Relaxed structures from a DFT study of Al on Zr's site in a stack of orthorhombic Hf0.5Zr0.5O2 between TiN(111) electrodes with 5.6 more O per nm²

They can include metastable forms and reference structures, such as a clean host or a free molecule. Learned potentials proposed many of the starting structures, and made any amorphous part.

A periodic cell (AlHf36N60O162Ti80Zr35), relaxed in r2SCAN:
374
Lattice="15.1531 0 0 0 10.5307 0 -0.4786 1.3889 25.1728" pbc="T T T"
Ti 1.705 2.472 0.036
Ti 4.661 2.541 0.018
Ti 9.177 5.058 0.026
Ti 12.291 5.201 0.035
Ti 7.703 7.744 0.006
Ti 1.683 7.757 0.044
Ti 4.652 7.8 0.014
Ti 10.748 7.775 0.007
Ti 3.208 5.098 0.069
Ti 3.166 10.346 0.051
N 12.24 3.425 1.004
N 1.665 0.748 1.137
N 7.692 0.733 1.105
N 10.698 0.733 1.063
N 4.676 0.759 1.123
N 13.77 0.819 1.058
N 9.181 3.334 1.136
N 0.175 3.419 1.082
N 6.196 3.398 1.1
N 1.646 6.006 1.117
N 4.685 6.04 1.147
N 7.698 5.995 1.126
N 10.74 5.98 1.069
N 13.779 6.06 1.122
N 9.216 8.618 1.115
N 0.121 8.68 1.067
N 6.184 8.658 1.117
N 12.27 8.7 1.075
N 3.18 3.376 1.17
N 3.167 8.636 1.168
Ti 12.271 1.666 2.248
Ti 0.117 1.64 2.28
Ti 3.159 1.638 2.311
Ti 6.2 1.629 2.296
Ti 9.217 1.61 2.273
Ti 7.689 4.248 2.308
Ti 10.715 4.244 2.266
Ti 1.659 4.273 2.298
Ti 4.69 4.264 2.333
Ti 13.789 4.291 2.259
Ti 0.11 6.916 2.291
Ti 3.186 6.913 2.321
Ti 6.194 6.889 2.312
Ti 9.226 6.886 2.292
Ti 12.266 6.927 2.284
Ti 4.673 9.521 2.328
Ti 7.701 9.525 2.303
Ti 10.72 9.541 2.262
Ti 1.662 9.55 2.301
Ti 13.769 9.574 2.263
N 1.643 2.527 3.54
N 10.736 2.51 3.516
N 13.769 2.538 3.507
N 9.216 5.128 3.546
N 0.128 5.165 3.527
N 12.256 5.16 3.51
N 1.637 7.789 3.534
N 10.744 7.784 3.526
N 13.77 7.805 3.518
N 0.127 10.431 3.527
N 9.213 10.396 3.541
N 12.255 10.436 3.502
N 4.688 2.504 3.563
N 7.709 2.49 3.559
N 6.195 5.126 3.568
N 3.168 5.152 3.56
N 4.688 7.776 3.572
N 7.712 7.762 3.561
N 3.169 10.417 3.56
N 6.193 10.393 3.561
Ti 7.693 0.732 4.806
Ti 1.636 0.783 4.782
Ti 4.693 0.757 4.807
Ti 10.737 0.765 4.767
Ti 13.771 0.777 4.766
Ti 0.123 3.41 4.772
Ti 3.162 3.398 4.806
Ti 6.206 3.353 4.828
Ti 9.228 3.391 4.79
Ti 12.265 3.415 4.751
Ti 1.636 6.046 4.786
Ti 4.69 6.022 4.807
Ti 7.695 5.999 4.813
Ti 10.733 6.025 4.774
Ti 13.775 6.037 4.782
Ti 6.21 8.621 4.83
Ti 0.122 8.676 4.773
Ti 3.157 8.663 4.805
Ti 9.229 8.651 4.785
Ti 12.269 8.682 4.753
N 12.259 1.673 5.937
N 10.739 4.302 5.93
N 12.261 6.936 5.945
N 10.742 9.571 5.924
N 6.189 1.591 6.023
N 9.239 1.624 5.969
N 0.136 1.655 5.974
N 3.163 1.668 5.953
N 7.718 4.217 6.034
N 1.639 4.298 5.95
N 4.67 4.255 5.993
N 13.759 4.295 5.968
N 0.138 6.922 5.973
N 3.164 6.935 5.96
N 6.188 6.856 6.026
N 9.242 6.89 5.971
N 4.669 9.521 5.989
N 7.721 9.485 6.033
N 1.642 9.567 5.955
N 13.762 9.565 5.961
Ti 1.685 2.557 7.048
Ti 10.766 2.574 7.027
Ti 3.135 5.201 7.049
Ti 12.199 5.179 7.027
Ti 10.77 7.848 7.029
Ti 12.207 10.451 7.022
Ti 7.719 2.413 7.104
Ti 4.656 2.516 7.096
Ti 13.768 2.549 7.052
Ti 6.186 5.081 7.102
Ti 0.144 5.168 7.063
Ti 9.248 5.159 7.082
Ti 7.725 7.681 7.105
Ti 1.68 7.821 7.051
Ti 4.661 7.788 7.096
Ti 13.774 7.817 7.053
Ti 6.185 10.348 7.104
Ti 0.141 10.432 7.058
Ti 9.254 10.423 7.078
Ti 3.143 10.471 7.05
O 1.622 0.83 8.338
O 10.746 0.843 8.267
O 3.16 3.475 8.289
O 12.288 3.469 8.331
O 1.624 6.095 8.342
O 10.74 6.129 8.277
O 3.162 8.742 8.288
O 12.299 8.749 8.304
O 4.561 0.618 8.53
O 7.562 0.61 8.51
O 13.963 0.796 8.518
O 6.341 3.222 8.511
O 9.351 3.251 8.512
O -0.035 3.419 8.518
O 4.556 5.885 8.525
O 7.553 5.865 8.502
O 13.974 6.059 8.53
O 6.355 8.5 8.523
O 9.354 8.509 8.505
O -0.04 8.688 8.529
Hf 0.47 1.772 9.787
Hf 13.458 4.409 9.777
Hf 0.464 7.031 9.795
Hf 13.458 9.669 9.77
Hf 5.862 1.556 9.891
Hf 8.043 4.185 9.87
Hf 5.851 6.812 9.889
Hf 8.022 9.454 9.85
Hf 10.62 1.946 9.994
Hf 3.295 4.577 10.022
Hf 10.585 7.194 10.018
Hf 3.301 9.842 10.021
O 12.081 5.786 10.604
O 12.09 11.08 10.624
O 1.837 3.176 10.654
O 9.247 5.744 10.719
O 1.835 8.442 10.655
O 9.306 11.066 10.748
O 4.603 3.133 10.782
O 4.611 8.406 10.783
O 12.016 8.528 10.818
O 1.91 0.635 10.876
O 7.232 2.572 10.919
O 12.023 3.254 10.859
O 6.641 5.175 10.883
O 1.901 5.896 10.877
O 7.228 7.817 10.923
O 6.688 10.47 10.924
O 14.513 3.183 11.131
O 14.503 8.441 11.141
O 14.571 11.07 11.129
O 9.49 3.301 11.247
O 14.562 5.816 11.156
O 9.439 8.637 11.186
O 4.439 0.67 11.257
O 4.426 5.941 11.258
Zr 3.071 2.118 12.097
Zr 10.864 4.7 12.087
Zr 3.074 7.387 12.1
Zr 10.855 10.018 12.058
Zr 13.05 1.916 12.15
Zr 0.898 4.558 12.187
Zr 13.041 7.208 12.16
Zr 0.901 9.826 12.18
O 10.677 6.819 12.253
Zr 8.454 1.697 12.411
Zr 5.459 4.343 12.425
Zr 8.469 7.022 12.417
Zr 5.452 9.62 12.439
O 6.881 3.133 13.441
O 11.828 3.206 13.406
O 12.402 5.644 13.376
O 7.072 5.78 13.402
O 2.127 5.858 13.445
O 6.902 8.403 13.425
O 11.909 8.55 13.413
O 7.026 11.03 13.436
O 12.291 10.994 13.425
O 1.658 3.074 13.454
O 1.654 8.347 13.457
O 2.111 11.117 13.454
O 4.323 2.681 13.689
O 9.649 5.227 13.744
O 4.337 7.949 13.689
O 9.607 10.557 13.66
O 14.204 2.452 13.88
O -0.19 5.074 13.936
O 14.205 7.709 13.878
O -0.24 10.369 13.884
O 9.223 2.589 14.074
O 4.708 5.254 14.095
O 9.219 7.888 14.113
O 4.682 10.526 14.101
Hf 10.913 1.613 14.624
Hf 10.944 6.886 14.569
Hf 0.724 1.575 14.725
Hf 5.827 1.645 14.726
Hf 3.027 4.247 14.677
Hf 13.261 4.192 14.672
Hf 8.101 4.266 14.711
Hf 0.726 6.841 14.713
Hf 5.852 6.906 14.721
Hf 3.016 9.514 14.69
Hf 8.096 9.549 14.719
Hf 13.249 9.504 14.694
O 11.864 2.971 15.909
O 12.2 5.616 15.852
O 11.859 8.24 15.897
O 12.188 10.869 15.939
O 1.766 2.951 15.981
O 6.784 3.023 15.995
O 2.099 5.592 15.982
O 7.139 5.649 15.959
O 1.768 8.214 15.978
O 6.807 8.288 15.981
O 2.075 10.85 15.995
O 7.134 10.927 15.969
O 9.838 6.377 16.317
O 9.815 1.096 16.372
O 4.129 3.725 16.41
O 4.134 8.99 16.41
O 14.267 8.968 16.425
O -0.31 1.049 16.452
O 4.781 1.141 16.486
O 14.24 3.701 16.453
O 9.151 3.769 16.451
O -0.278 6.322 16.458
O 4.795 6.411 16.486
O 9.147 9.061 16.478
Zr 13.196 1.949 17.234
Zr 8.191 1.982 17.233
Zr 10.838 4.622 17.159
Zr 8.237 7.239 17.237
Zr 13.223 7.241 17.187
Zr 10.805 9.889 17.249
Zr 3.151 1.972 17.326
Zr 0.735 4.58 17.277
Zr 5.754 4.61 17.265
Zr 3.138 7.234 17.287
Zr 0.72 9.858 17.316
Zr 5.76 9.883 17.27
O 12.207 5.894 18.419
O 11.836 3.268 18.47
O 7.153 5.928 18.52
O 11.877 8.532 18.454
O 7.16 11.194 18.516
O 1.783 3.298 18.592
O 6.802 3.303 18.596
O 2.094 5.919 18.576
O 1.796 8.566 18.591
O 6.799 8.551 18.574
O 2.066 11.201 18.597
O 12.17 11.185 18.552
O 9.791 5.265 18.843
O 9.21 2.606 18.935
O 14.279 2.584 18.92
O 9.241 7.872 18.934
O 14.272 7.893 18.925
O 4.182 2.602 19.043
O -0.301 5.237 18.983
O 4.722 5.233 18.977
O 4.175 7.872 19.022
O -0.319 10.499 19.026
O 4.721 10.514 18.969
O 9.806 10.498 19.009
Hf 13.175 4.304 19.697
Hf 8.222 4.351 19.738
Hf 10.909 6.961 19.714
Hf 0.708 1.711 19.829
Hf 10.807 1.731 19.819
Hf 5.83 6.942 19.784
Hf 0.707 6.967 19.772
Hf 3.16 9.584 19.849
Hf 8.158 9.572 19.807
Hf 13.147 9.582 19.769
Hf 5.898 1.679 19.857
Hf 3.122 4.311 19.854
O 12.238 5.679 20.942
O 11.9 3.035 21.039
O 11.812 8.322 21.005
O 6.985 10.728 20.995
O 7.133 5.545 21.073
O 12.161 10.991 21.145
O 1.735 3.007 21.177
O 2.101 5.649 21.19
O 6.819 8.155 21.202
O 1.702 8.277 21.184
O 2.128 10.893 21.183
O 6.988 2.902 21.253
O 14.259 3.65 21.326
O 9.38 3.762 21.34
O 9.758 6.32 21.29
O 4.765 6.255 21.42
O -0.322 6.396 21.425
O 14.163 9.008 21.418
O 4.743 11.563 21.443
O 4.193 3.623 21.522
O 4.158 8.879 21.54
O 9.191 8.922 21.476
O -0.301 11.565 21.519
O 9.627 11.677 21.46
Al 8.524 2.396 22.098
Zr 10.746 9.918 22.221
Zr 3.161 1.935 22.269
Zr 13.298 2.085 22.344
Zr 10.932 4.746 22.298
Zr 8.237 7.099 22.268
Zr 3.191 7.152 22.287
Zr 0.614 9.808 22.261
Zr 5.741 4.643 22.402
Zr 0.463 4.742 22.353
Zr 5.734 9.961 22.424
Zr 13.246 7.316 22.494
O 11.664 6.38 23.313
O 14.004 5.483 23.596
O 11.87 8.876 23.646
O 11.839 3.2 23.722
O 8.596 2.767 23.835
O -0.306 3.014 23.826
O 9.59 5.267 23.79
O 7.034 5.775 23.768
O -0.273 8.379 23.808
O 5.669 3.16 23.915
O 4.207 5.686 23.86
O 5.683 8.398 23.933
O 7.08 10.813 23.894
O 1.206 10.885 23.94
O 4.191 10.931 23.876
O 13.323 11.174 23.882
O 2.715 2.951 23.988
O 1.395 5.648 23.965
O 2.699 8.236 23.972
O 8.707 8.152 23.981
O 10.222 10.871 23.992
Ti 10.172 3.86 25.14
Ti 13.377 3.97 25.086
Ti -0.364 6.59 25.102
Ti 13.277 9.172 25.087
Ti 8.65 11.708 25.111
Ti 5.697 11.807 25.15
Ti 11.768 11.846 25.146
Ti -0.313 11.866 25.149
Ti 7.22 3.838 25.152
Ti 5.669 6.572 25.157

A periodic cell (AlHf36N60O162Ti80Zr35), relaxed in r2SCAN:
374
Lattice="15.1531 0 0 0 10.5307 0 -0.4786 1.3889 25.1728" pbc="T T T"
Ti 1.73 2.478 0.031
Ti 4.676 2.558 0.006
Ti 9.211 5.062 0.007
Ti 12.308 5.216 0.023
Ti 7.747 7.734 -0.001
Ti 1.711 7.759 0.04
Ti 4.671 7.815 0.006
Ti 10.772 7.776 0.024
Ti 3.186 10.348 0.043
Ti 3.227 5.104 0.069
N 12.259 3.427 0.999
N 7.716 0.744 1.101
N 10.735 0.749 1.075
N 1.685 0.752 1.133
N 4.705 0.767 1.108
N 13.795 0.821 1.058
N 9.203 3.345 1.127
N 0.197 3.422 1.078
N 6.223 3.4 1.084
N 1.665 6.012 1.117
N 4.711 6.048 1.136
N 7.725 6.011 1.104
N 10.76 5.986 1.07
N 13.799 6.067 1.111
N 9.238 8.636 1.104
N 0.151 8.681 1.076
N 6.221 8.674 1.086
N 12.294 8.699 1.087
N 3.201 3.381 1.167
N 3.191 8.642 1.165
Ti 12.286 1.665 2.248
Ti 0.138 1.648 2.279
Ti 3.183 1.642 2.303
Ti 6.223 1.643 2.286
Ti 9.234 1.624 2.273
Ti 1.68 4.275 2.295
Ti 4.71 4.272 2.329
Ti 7.708 4.267 2.293
Ti 10.738 4.255 2.259
Ti 13.81 4.296 2.251
Ti 0.13 6.918 2.288
Ti 3.211 6.92 2.317
Ti 6.22 6.91 2.293
Ti 9.248 6.892 2.289
Ti 12.288 6.926 2.288
Ti 4.706 9.527 2.31
Ti 7.724 9.537 2.29
Ti 10.744 9.544 2.269
Ti 1.688 9.551 2.3
Ti 13.795 9.58 2.269
N 1.665 2.53 3.535
N 7.727 2.503 3.549
N 10.756 2.52 3.513
N 13.788 2.543 3.504
N 9.236 5.135 3.538
N 0.147 5.167 3.525
N 12.275 5.165 3.508
N 1.659 7.794 3.532
N 10.762 7.79 3.526
N 13.791 7.808 3.518
N 0.15 10.436 3.527
N 9.233 10.405 3.538
N 12.277 10.443 3.506
N 4.709 2.511 3.555
N 6.216 5.137 3.557
N 3.188 5.158 3.554
N 4.712 7.783 3.563
N 7.732 7.773 3.55
N 3.193 10.422 3.552
N 6.215 10.402 3.55
Ti 12.284 3.421 4.746
Ti 7.712 0.738 4.801
Ti 1.654 0.79 4.779
Ti 4.71 0.763 4.798
Ti 10.755 0.774 4.767
Ti 13.791 0.783 4.767
Ti 0.141 3.414 4.77
Ti 3.182 3.403 4.8
Ti 6.226 3.358 4.821
Ti 9.246 3.399 4.784
Ti 4.71 6.027 4.799
Ti 7.713 6.007 4.803
Ti 10.749 6.034 4.772
Ti 13.795 6.042 4.78
Ti 1.656 6.053 4.782
Ti 6.228 8.628 4.821
Ti 0.142 8.678 4.774
Ti 3.179 8.669 4.8
Ti 9.244 8.659 4.783
Ti 12.286 8.688 4.753
N 3.181 1.672 5.947
N 12.276 1.681 5.934
N 1.657 4.301 5.949
N 10.755 4.309 5.927
N 12.278 6.943 5.943
N 10.758 9.578 5.924
N 6.205 1.599 6.015
N 9.254 1.632 5.963
N 0.154 1.662 5.971
N 7.733 4.224 6.028
N 4.689 4.261 5.987
N 13.777 4.299 5.967
N 0.156 6.926 5.97
N 3.184 6.94 5.952
N 6.206 6.865 6.019
N 9.257 6.897 5.965
N 4.689 9.527 5.984
N 7.736 9.492 6.029
N 1.661 9.571 5.954
N 13.78 9.569 5.959
Ti 1.705 2.557 7.045
Ti 10.78 2.581 7.024
Ti 13.783 2.552 7.049
Ti 3.154 5.208 7.045
Ti 12.214 5.187 7.024
Ti 1.7 7.821 7.049
Ti 10.784 7.853 7.027
Ti 3.163 10.477 7.046
Ti 12.226 10.459 7.02
Ti 7.734 2.419 7.101
Ti 4.672 2.523 7.091
Ti 6.202 5.091 7.094
Ti 0.161 5.173 7.06
Ti 9.262 5.167 7.079
Ti 7.742 7.686 7.102
Ti 4.675 7.792 7.09
Ti 13.791 7.822 7.05
Ti 0.158 10.438 7.056
Ti 6.201 10.359 7.096
Ti 9.268 10.432 7.076
O 1.636 0.835 8.338
O 10.759 0.85 8.262
O 3.175 3.481 8.284
O 12.303 3.477 8.322
O 1.638 6.099 8.342
O 10.752 6.135 8.273
O 3.179 8.747 8.284
O 12.314 8.756 8.296
O 4.575 0.625 8.519
O 7.572 0.611 8.504
O 13.97 0.795 8.512
O 6.347 3.224 8.501
O 9.357 3.258 8.504
O -0.025 3.419 8.511
O 4.57 5.895 8.511
O 7.569 5.869 8.491
O 13.984 6.058 8.524
O 6.366 8.504 8.519
O 9.361 8.515 8.503
O -0.031 8.689 8.525
Hf 0.467 1.773 9.787
Hf 13.456 4.412 9.781
Hf 0.462 7.032 9.796
Hf 8.018 9.453 9.849
Hf 13.457 9.671 9.773
Hf 5.856 1.561 9.892
Hf 8.044 4.19 9.866
Hf 5.846 6.819 9.892
Hf 10.616 1.943 9.996
Hf 3.287 4.579 10.022
Hf 10.581 7.193 10.021
Hf 3.295 9.843 10.024
O 1.833 3.177 10.649
O 12.077 5.782 10.601
O 12.088 11.076 10.623
O 9.241 5.747 10.716
O 1.832 8.444 10.651
O 9.303 11.063 10.739
O 4.597 3.133 10.78
O 4.608 8.411 10.783
O 12.012 8.529 10.812
O 1.902 0.635 10.877
O 7.229 2.578 10.91
O 12.018 3.254 10.854
O 6.628 5.173 10.866
O 1.892 5.895 10.878
O 7.219 7.822 10.931
O 6.691 10.48 10.928
O 14.508 3.18 11.124
O 14.499 8.437 11.135
O 14.565 11.07 11.126
O 9.486 3.299 11.238
O 14.554 5.816 11.153
O 4.415 5.946 11.25
O 9.433 8.635 11.182
O 4.433 0.671 11.252
Zr 3.06 2.118 12.099
Zr 10.856 4.7 12.085
Zr 3.065 7.389 12.102
Zr 10.848 10.017 12.058
Zr 13.036 1.915 12.153
Zr 0.885 4.558 12.19
O 10.68 6.822 12.244
Zr 13.029 7.209 12.166
Zr 0.888 9.829 12.184
Zr 8.436 1.688 12.401
Zr 5.449 4.349 12.423
Zr 8.468 7.025 12.425
Zr 5.45 9.622 12.445
O 6.858 3.13 13.434
O 11.811 3.208 13.407
O 12.388 5.645 13.383
O 7.049 5.787 13.388
O 2.11 5.861 13.444
O 6.896 8.409 13.44
O 11.899 8.557 13.412
O 7.011 11.034 13.448
O 12.273 11 13.438
O 1.644 3.073 13.452
O 1.641 8.348 13.454
O 2.089 11.119 13.457
O 9.585 10.557 13.643
O 4.305 2.683 13.69
O 9.617 5.239 13.713
O 4.328 7.953 13.687
O 14.19 2.455 13.869
O -0.208 5.072 13.934
O 14.19 7.713 13.873
O -0.262 10.367 13.883
O 9.211 2.592 14.046
O 4.69 5.257 14.089
O 9.221 7.898 14.109
O 4.659 10.529 14.095
Hf 10.89 1.611 14.627
Hf 10.939 6.886 14.579
Hf 0.691 1.574 14.73
Hf 5.8 1.641 14.728
Hf 13.243 4.186 14.682
Hf 3.011 4.25 14.677
Hf 8.085 4.266 14.694
Hf 0.703 6.841 14.713
Hf 5.841 6.907 14.724
Hf 2.996 9.515 14.692
Hf 8.097 9.547 14.741
Hf 13.223 9.508 14.709
O 11.84 2.954 15.918
O 7.118 5.637 15.947
O 12.175 5.599 15.86
O 11.856 8.225 15.9
O 1.742 2.951 15.974
O 6.754 3.022 15.992
O 2.074 5.589 15.981
O 1.75 8.212 15.974
O 6.802 8.271 15.996
O 2.049 10.85 15.999
O 7.095 10.91 15.978
O 12.153 10.861 15.965
O 9.762 1.074 16.33
O 9.814 6.372 16.284
O 4.106 3.723 16.409
O 14.22 3.695 16.448
O 9.136 3.756 16.406
O 4.116 8.987 16.407
O 14.252 8.962 16.425
O 14.803 1.048 16.452
O 4.753 1.133 16.494
O -0.306 6.324 16.451
O 4.769 6.405 16.478
O 9.138 9.054 16.501
Zr 8.156 1.971 17.202
Zr 10.81 4.608 17.162
Zr 13.202 7.242 17.204
Zr 13.141 1.937 17.279
Zr 3.115 1.972 17.306
Zr 0.702 4.575 17.27
Zr 5.742 4.615 17.266
Zr 3.112 7.225 17.279
Zr 8.24 7.215 17.254
Zr 0.684 9.866 17.317
Zr 5.738 9.866 17.28
Zr 10.772 9.927 17.307
O 12.167 5.916 18.431
O 11.825 3.321 18.49
O 7.096 5.943 18.5
O 11.85 8.553 18.476
O 7.121 11.197 18.536
O 1.762 3.3 18.587
O 6.774 3.305 18.618
O 2.069 5.922 18.578
O 1.77 8.566 18.588
O 6.785 8.561 18.591
O 2.046 11.201 18.602
O 12.118 11.222 18.603
O 9.195 2.6 18.824
O 9.702 5.319 18.768
O 14.28 2.593 18.908
O 9.226 7.899 18.948
O 14.248 7.908 18.931
O 4.157 2.599 19.027
O 4.689 5.234 18.973
O -0.331 5.252 18.963
O 4.156 7.872 19.008
O -0.355 10.506 19.025
O 4.71 10.502 18.994
O 9.756 10.537 19.043
Hf 13.174 4.299 19.708
Hf 10.877 6.947 19.724
Hf 0.687 1.714 19.831
Hf 5.854 1.708 19.825
Hf 3.1 4.304 19.846
Hf 8.254 4.301 19.767
Hf 5.8 6.937 19.771
Hf 0.676 6.972 19.761
Hf 3.125 9.578 19.841
Hf 8.149 9.573 19.812
Hf 13.102 9.617 19.791
Hf 10.628 1.835 20.027
O 12.201 5.64 20.951
O 11.789 8.286 21.027
O 12.003 2.99 21.075
O 9.603 3.598 21.061
O 7.138 5.527 21.055
O 7.075 10.833 21.094
O 1.749 2.982 21.172
O 2.089 5.627 21.19
O 6.782 8.188 21.203
O 1.681 8.254 21.187
O 2.118 10.87 21.19
O 12.097 10.964 21.198
O 6.959 2.873 21.306
O 14.318 3.622 21.303
O 9.709 6.243 21.273
O 4.767 6.238 21.426
O -0.346 6.374 21.414
O 14.13 8.996 21.433
O 4.738 11.534 21.424
O 4.198 3.603 21.506
O 4.131 8.85 21.532
O 9.181 8.868 21.462
O -0.314 11.532 21.511
O 9.525 11.572 21.56
Zr 10.738 9.855 22.249
Al 7.989 1.681 22.313
Zr 3.158 1.916 22.262
Zr 10.876 4.648 22.274
Zr 3.174 7.099 22.299
Zr 8.217 7.082 22.258
Zr 0.598 9.773 22.265
Zr 13.343 2.073 22.376
Zr 5.773 4.597 22.368
Zr 0.465 4.734 22.355
Zr 5.683 9.9 22.38
Zr 13.212 7.262 22.481
O 11.655 6.296 23.32
O 14.024 5.469 23.6
O 11.848 3.175 23.744
O 9.539 5.202 23.748
O 7.021 5.796 23.737
O 11.859 8.799 23.696
O 7.167 11.006 23.688
O 8.547 2.704 23.774
O -0.292 3 23.823
O -0.259 8.371 23.816
O 5.683 3.16 23.912
O 4.204 5.694 23.866
O 5.724 8.444 23.914
O 1.22 10.881 23.933
O 4.216 10.924 23.862
O 13.35 11.13 23.9
O 2.732 2.951 23.979
O 1.421 5.67 23.951
O 2.721 8.238 23.968
O 8.741 8.152 23.96
O 10.267 10.864 24.014
Ti 7.269 3.826 25.123
Ti 10.202 3.866 25.132
Ti 13.39 3.972 25.088
Ti -0.341 6.591 25.098
Ti 13.306 9.192 25.093
Ti 5.721 11.835 25.131
Ti 8.736 11.775 25.138
Ti 11.795 11.84 25.15
Ti 5.69 6.562 25.15
Ti -0.287 11.853 25.154
